Relaxed structures from a DFT study of N on C's site next to a vacancy of C in SiC (P63mc); 4H polytype

They can include metastable forms, forms that only their symmetry keeps from distorting, and reference structures, such as a clean host or a free molecule. Many lattices were held, and may come from another functional. Learned potentials proposed many of the starting structures, and made any amorphous part.

A supercell with the defect (46 C, 1 N and 48 Si atoms, net moment 1 μB), relaxed in r2SCAN:
95
Lattice="9.2337 5.3311 0 -9.2337 5.3311 0 0 5.3311 10.0772" pbc="T T T"
Si -0.001 0.001 0.001
Si -1.54 2.651 0.004
Si -0.005 5.328 -0.001
Si 6.127 5.299 0.014
Si -1.576 7.984 0.012
Si 1.525 8.003 0.003
Si 4.613 7.995 0.002
C -1.499 2.639 1.896
C 1.643 2.697 1.861
C -3.053 5.299 1.884
C 0.006 5.339 1.893
C 6.121 5.274 1.907
C -6.065 5.416 1.864
C 3.062 5.361 1.883
C -1.587 7.99 1.904
C 1.545 8.042 1.895
C 4.63 7.996 1.894
C 0.015 10.669 1.891
Si -5.685 7.402 2.056
Si 0.09 1.781 2.512
Si -1.519 4.427 2.521
Si 1.551 4.448 2.509
Si -4.599 4.453 2.508
Si -0.009 7.121 2.524
Si 3.08 7.131 2.515
Si 6.164 7.087 2.524
Si -1.538 9.766 2.529
Si 1.592 9.852 2.511
Si 4.53 4.426 2.591
Si -3.11 7.041 2.59
C -1.53 4.44 4.417
C 1.559 4.425 4.408
C 0.005 7.111 4.413
C 3.082 7.114 4.406
C 6.168 7.107 4.414
C -1.528 9.769 4.418
C 1.568 9.816 4.406
C 4.617 9.802 4.408
C 0.048 12.442 4.413
C -3.084 7.094 4.468
C -4.626 9.77 4.464
N -6.134 7.128 4.601
Si 0.011 5.326 5.041
Si 3.07 5.342 5.047
Si 1.547 8.016 5.023
Si 4.62 8.009 5.028
Si 7.715 7.995 5.04
Si -3.066 10.66 5.045
Si 0.013 10.668 5.038
Si 3.093 10.711 5.04
Si -3.07 5.317 5.063
Si -7.656 7.991 5.053
Si -4.632 7.989 5.078
Si -1.534 7.995 5.058
C -0.004 5.33 6.93
C -1.54 7.991 6.939
C 1.529 8 6.903
C 4.607 7.993 6.907
C 6.151 10.648 6.948
C -6.169 10.66 6.919
C -3.064 10.655 6.917
C 0.002 10.663 6.925
C 3.079 10.679 6.912
C -1.544 13.326 6.933
C 1.534 13.333 6.935
C -4.615 8 6.952
Si 3.061 8.901 7.512
Si -4.615 11.533 7.516
Si -1.545 6.212 7.57
Si 1.534 6.226 7.553
Si -6.162 8.889 7.568
Si -3.075 8.886 7.568
Si -0.004 8.887 7.556
Si 6.134 8.867 7.573
Si -1.538 11.55 7.559
Si 1.537 11.556 7.561
Si 4.615 11.55 7.571
Si -0.009 14.218 7.568
C 1.537 6.225 9.447
C -0.017 8.884 9.448
C 3.028 8.918 9.367
C -4.614 11.497 9.37
C -1.558 6.199 9.467
C 6.093 8.846 9.491
C -6.169 8.878 9.457
C -3.078 8.876 9.462
C -1.544 11.547 9.454
C 4.609 11.548 9.461
C 1.527 11.558 9.457
C -0.027 14.214 9.465
Si 4.481 7.922 10.013
Si 1.537 8.013 10.054
Si -6.143 10.661 10.055
Si -3.081 10.656 10.063
Si 3.068 10.663 10.062

A supercell with the defect (46 C, 1 N and 48 Si atoms, net moment 1 μB), relaxed in HSE06:
95
Lattice="9.2337 5.3311 0 -9.2337 5.3311 0 0 5.3311 10.0772" pbc="T T T"
Si -0.001 0.001 0.001
Si -1.54 2.651 0.004
Si -0.005 5.328 -0.001
Si 6.126 5.299 0.013
Si -1.577 7.984 0.012
Si 1.525 8.004 0.003
Si 4.613 7.995 0.002
C -1.498 2.638 1.897
C 1.645 2.697 1.861
C -3.053 5.299 1.883
C 0.006 5.339 1.893
C 6.119 5.272 1.908
C -6.064 5.42 1.865
C 3.062 5.361 1.883
C -1.588 7.99 1.905
C 1.545 8.043 1.895
C 4.63 7.997 1.894
C 0.015 10.67 1.891
Si -5.692 7.4 2.051
Si 0.09 1.782 2.512
Si -1.518 4.427 2.52
Si 1.551 4.449 2.509
Si -4.598 4.454 2.509
Si -0.008 7.122 2.524
Si 3.08 7.132 2.514
Si 6.164 7.086 2.524
Si -1.538 9.766 2.529
Si 1.593 9.853 2.51
Si 4.528 4.428 2.592
Si -3.106 7.038 2.591
C -1.53 4.439 4.417
C 1.559 4.425 4.408
C 0.005 7.111 4.414
C 3.082 7.114 4.406
C 6.168 7.107 4.414
C -1.528 9.769 4.418
C 1.569 9.816 4.406
C 4.617 9.802 4.408
C 0.048 12.442 4.413
C -3.084 7.094 4.469
C -4.626 9.769 4.464
N -6.135 7.127 4.601
Si 0.011 5.325 5.041
Si 3.07 5.342 5.047
Si 1.547 8.016 5.022
Si 4.62 8.009 5.027
Si 7.716 7.995 5.04
Si -3.066 10.659 5.044
Si 0.013 10.668 5.037
Si 3.093 10.714 5.04
Si -3.069 5.316 5.064
Si -7.654 7.99 5.054
Si -4.634 7.987 5.077
Si -1.534 7.994 5.057
C -0.003 5.33 6.93
C -1.54 7.991 6.94
C 1.528 8 6.903
C 4.607 7.992 6.906
C 6.151 10.647 6.949
C -6.169 10.66 6.919
C -3.064 10.655 6.917
C 0.002 10.663 6.925
C 3.079 10.68 6.913
C -1.544 13.326 6.933
C 1.534 13.334 6.936
C -4.615 8 6.952
Si 3.061 8.901 7.511
Si -4.615 11.533 7.514
Si -1.545 6.211 7.57
Si 1.534 6.227 7.553
Si -6.162 8.889 7.569
Si -3.075 8.885 7.568
Si -0.004 8.887 7.556
Si 6.134 8.867 7.574
Si -1.538 11.55 7.558
Si 1.537 11.556 7.561
Si 4.615 11.55 7.571
Si -0.009 14.218 7.568
C 1.538 6.225 9.447
C -0.017 8.884 9.449
C 3.028 8.919 9.365
C -4.614 11.496 9.368
C -1.558 6.199 9.468
C 6.092 8.845 9.492
C -6.169 8.879 9.458
C -3.078 8.876 9.462
C -1.543 11.547 9.454
C 4.609 11.549 9.462
C 1.528 11.558 9.457
C -0.027 14.215 9.466
Si 4.479 7.92 10.009
Si 1.538 8.014 10.053
Si -6.142 10.662 10.054
Si -3.08 10.656 10.062
Si 3.068 10.663 10.061

A supercell with the defect (46 C, 1 N and 48 Si atoms, net moment 1 μB), relaxed in PBEsol:
95
Lattice="9.2337 5.3311 0 -9.2337 5.3311 0 0 5.3311 10.0772" pbc="T T T"
Si -0.001 0.001 0.001
Si -1.539 2.651 0.004
Si -0.004 5.328 -0.001
Si 6.128 5.299 0.012
Si -1.575 7.985 0.011
Si 1.526 8.003 0.003
Si 4.613 7.996 0.001
C -1.499 2.637 1.897
C 1.646 2.691 1.869
C -3.054 5.302 1.883
C 0.006 5.339 1.893
C 6.119 5.27 1.907
C -6.068 5.422 1.872
C 3.064 5.359 1.882
C -1.59 7.991 1.904
C 1.545 8.043 1.895
C 4.63 7.996 1.893
C 0.014 10.668 1.891
Si -5.703 7.392 2.092
Si 0.088 1.781 2.512
Si -1.52 4.428 2.521
Si 1.551 4.448 2.51
Si -4.598 4.452 2.509
Si -0.011 7.122 2.523
Si 3.081 7.13 2.514
Si 6.163 7.085 2.523
Si -1.537 9.767 2.528
Si 1.592 9.851 2.511
Si 4.531 4.415 2.585
Si -3.12 7.049 2.585
C -1.529 4.44 4.417
C 1.559 4.427 4.407
C 0.006 7.111 4.413
C 3.084 7.114 4.405
C 6.169 7.107 4.413
C -1.527 9.769 4.417
C 1.568 9.815 4.405
C 4.619 9.801 4.406
C 0.047 12.442 4.412
C -3.081 7.094 4.467
C -4.623 9.771 4.461
N -6.131 7.129 4.566
Si 0.012 5.327 5.041
Si 3.072 5.344 5.046
Si -7.657 7.993 5.048
Si 1.548 8.016 5.022
Si 4.621 8.009 5.027
Si 7.716 7.995 5.04
Si -3.065 10.661 5.044
Si 0.012 10.667 5.038
Si 3.095 10.71 5.034
Si -3.067 5.317 5.063
Si -4.627 7.991 5.073
Si -1.533 7.995 5.057
C -0.002 5.331 6.93
C -4.616 8 6.949
C -1.539 7.992 6.94
C 1.53 8 6.903
C 4.608 7.993 6.907
C 6.151 10.647 6.949
C -6.168 10.661 6.92
C -3.063 10.656 6.917
C 0.003 10.663 6.926
C 3.081 10.682 6.908
C -1.544 13.327 6.933
C 1.537 13.333 6.931
Si 3.063 8.901 7.511
Si -4.614 11.536 7.516
Si -1.545 6.212 7.57
Si 1.535 6.228 7.554
Si -6.161 8.891 7.568
Si -3.075 8.887 7.567
Si -0.002 8.887 7.558
Si 6.134 8.867 7.575
Si -1.537 11.551 7.559
Si 1.538 11.556 7.56
Si 4.616 11.551 7.569
Si -0.008 14.218 7.566
C 1.538 6.226 9.449
C 3.031 8.918 9.369
C -4.614 11.501 9.374
C -1.557 6.199 9.467
C 6.093 8.846 9.493
C -6.168 8.88 9.458
C -3.078 8.877 9.461
C -0.015 8.883 9.451
C -1.543 11.548 9.454
C 4.61 11.549 9.46
C 1.529 11.558 9.456
C -0.026 14.214 9.464
Si 4.484 7.925 10.031
Si 1.541 8.012 10.059
Si -6.143 10.665 10.058
Si -3.081 10.658 10.063
Si 3.069 10.662 10.061

A supercell with the defect (46 C, 1 N and 48 Si atoms, net moment 1 μB), relaxed in RPBE:
95
Lattice="9.2337 5.3311 0 -9.2337 5.3311 0 0 5.3311 10.0772" pbc="T T T"
Si 0 0.001 0.001
Si -1.539 2.651 0.004
Si -0.004 5.328 -0.001
Si 6.128 5.3 0.012
Si -1.575 7.985 0.011
Si 1.526 8.004 0.003
Si 4.613 7.996 0.001
C -1.499 2.638 1.897
C 1.648 2.69 1.871
C -3.055 5.302 1.883
C 0.006 5.339 1.893
C 6.118 5.27 1.907
C -6.068 5.423 1.873
C 3.065 5.359 1.881
C -1.593 7.99 1.904
C 1.544 8.042 1.895
C 4.63 7.996 1.893
C 0.013 10.668 1.891
Si -5.691 7.397 2.088
Si 0.089 1.782 2.512
Si -1.52 4.429 2.521
Si 1.552 4.448 2.51
Si -4.599 4.453 2.508
Si -0.013 7.122 2.523
Si 3.08 7.13 2.514
Si 6.163 7.084 2.523
Si -1.538 9.766 2.528
Si 1.592 9.852 2.511
Si 4.531 4.41 2.584
Si -3.127 7.051 2.584
C -1.529 4.44 4.417
C 1.559 4.427 4.407
C 0.006 7.112 4.413
C 3.083 7.114 4.405
C 6.169 7.107 4.412
C -1.527 9.769 4.417
C 1.568 9.814 4.405
C 4.619 9.8 4.406
C 0.046 12.442 4.412
C -3.082 7.095 4.466
C -4.623 9.77 4.46
N -6.131 7.129 4.562
Si 0.012 5.327 5.041
Si 3.072 5.343 5.045
Si -7.657 7.993 5.048
Si 1.547 8.016 5.022
Si 4.622 8.009 5.026
Si 7.716 7.995 5.04
Si -3.065 10.661 5.043
Si 0.012 10.667 5.038
Si 3.095 10.709 5.034
Si -3.068 5.317 5.062
Si -4.627 7.991 5.072
Si -1.533 7.995 5.057
C -0.002 5.331 6.93
C -4.616 8 6.949
C -1.539 7.992 6.94
C 1.53 8 6.903
C 4.609 7.993 6.907
C 6.152 10.648 6.949
C -6.168 10.661 6.92
C -3.063 10.656 6.917
C 0.003 10.663 6.926
C 3.081 10.682 6.909
C -1.544 13.327 6.933
C 1.537 13.333 6.932
Si 3.063 8.901 7.512
Si -4.614 11.536 7.517
Si -1.544 6.212 7.57
Si 1.535 6.228 7.554
Si -6.161 8.891 7.569
Si -3.075 8.887 7.568
Si -0.002 8.887 7.558
Si 6.134 8.867 7.576
Si -1.537 11.551 7.559
Si 1.538 11.556 7.56
Si 4.616 11.551 7.569
Si -0.008 14.218 7.566
C 1.538 6.226 9.449
C 3.032 8.919 9.369
C -4.613 11.501 9.374
C -1.557 6.199 9.467
C 6.093 8.846 9.493
C -6.168 8.881 9.459
C -3.077 8.877 9.461
C -0.014 8.883 9.451
C -1.542 11.548 9.453
C 4.611 11.549 9.46
C 1.529 11.558 9.456
C -0.026 14.214 9.464
Si 4.485 7.925 10.032
Si 1.542 8.012 10.06
Si -6.142 10.665 10.059
Si -3.08 10.658 10.063
Si 3.069 10.663 10.061
